Relaxed surfaces of ScZr2N2 (R-3m)

Miller indices refer to the conventional cell with roughly a = 3.2 Å, c = 23.0 Å. A slab's termination, or an adsorbate's site, needn't be the most stable one. Unless it was free, the lattice is the bulk crystal's, which may come from another functional.

A (01-15) slab (6 N, 3 Sc and 6 Zr atoms, net moment 2 μB), relaxed in RPBE:
15
Lattice="3.2785 0 0 1.6393 9.1956 0 0 0 20.4666" pbc="T T F"
Zr 1.639 6.401 7.626
N 3.278 4.986 7.719
N 3.279 1.745 7.94
Sc 1.639 3.35 7.973
Zr 1.639 0.256 8.091
Zr 3.278 5.104 10.078
Sc 3.279 1.89 10.233
N 1.639 3.496 10.166
N 1.639 0.284 10.301
Zr 1.64 7.872 10.388
Zr 1.639 3.524 12.376
Sc 1.639 0.43 12.493
N 3.278 2.035 12.527
N 1.64 7.99 12.747
Zr 3.279 6.574 12.84

A (01-15) slab with N added as an adsorbate (13 N, 6 Sc and 12 Zr atoms, net moment 2.5 μB), relaxed in RPBE with the first 16 atoms held:
31
Lattice="6.557 0 0 1.6393 9.1956 0 0 0 20.4666" pbc="T T F"
Zr 1.639 6.401 6.376
Zr 4.917 6.401 6.376
N 3.278 4.986 6.469
N 6.557 4.986 6.469
N 3.279 1.745 6.69
N 6.557 1.745 6.69
Sc 1.639 3.35 6.723
Sc 4.918 3.35 6.723
Zr 1.639 0.256 6.841
Zr 4.918 0.256 6.841
Zr 3.278 5.104 8.828
Zr 6.557 5.104 8.828
N 1.639 3.496 8.916
N 4.918 3.496 8.916
Sc 3.279 1.89 8.983
Sc 6.557 1.89 8.983
N 1.645 0.274 9.062
N 4.91 0.262 9.051
Zr 1.641 7.868 9.128
Zr 4.916 7.856 9.193
Zr 4.918 3.483 11.112
Zr 1.636 3.602 11.217
Sc 1.649 0.433 11.254
Sc 4.908 0.418 11.251
N 3.3 2.026 11.273
N 6.534 2.024 11.277
N 1.64 8.051 11.437
N 4.916 8.033 11.512
Zr 3.194 6.54 11.699
Zr 6.643 6.534 11.696
N 1.642 5.277 12.393

A (01-15) slab with N added as an adsorbate (13 N, 6 Sc and 12 Zr atoms, net moment 1.9 μB), relaxed in RPBE with the first 16 atoms held:
31
Lattice="6.557 0 0 1.6393 9.1956 0 0 0 20.4666" pbc="T T F"
Zr 1.639 6.401 6.376
Zr 4.917 6.401 6.376
N 3.278 4.986 6.469
N 6.557 4.986 6.469
N 3.279 1.745 6.69
N 6.557 1.745 6.69
Sc 1.639 3.35 6.723
Sc 4.918 3.35 6.723
Zr 1.639 0.256 6.841
Zr 4.918 0.256 6.841
Zr 3.278 5.104 8.828
Zr 6.557 5.104 8.828
N 1.639 3.496 8.916
N 4.918 3.496 8.916
Sc 3.279 1.89 8.983
Sc 6.557 1.89 8.983
N 1.637 0.286 9.04
N 4.92 0.284 9.033
Zr 1.646 7.873 9.118
Zr 4.919 7.877 9.12
Zr 1.665 3.509 11.144
Zr 4.891 3.51 11.145
Sc 1.635 0.457 11.224
Sc 4.925 0.451 11.232
N 3.279 1.928 11.2
N 6.559 1.985 11.296
N 1.586 8.028 11.535
N 4.978 8.028 11.536
Zr 6.56 6.645 11.589
Zr 3.283 6.678 11.6
N 3.28 4.7 11.839
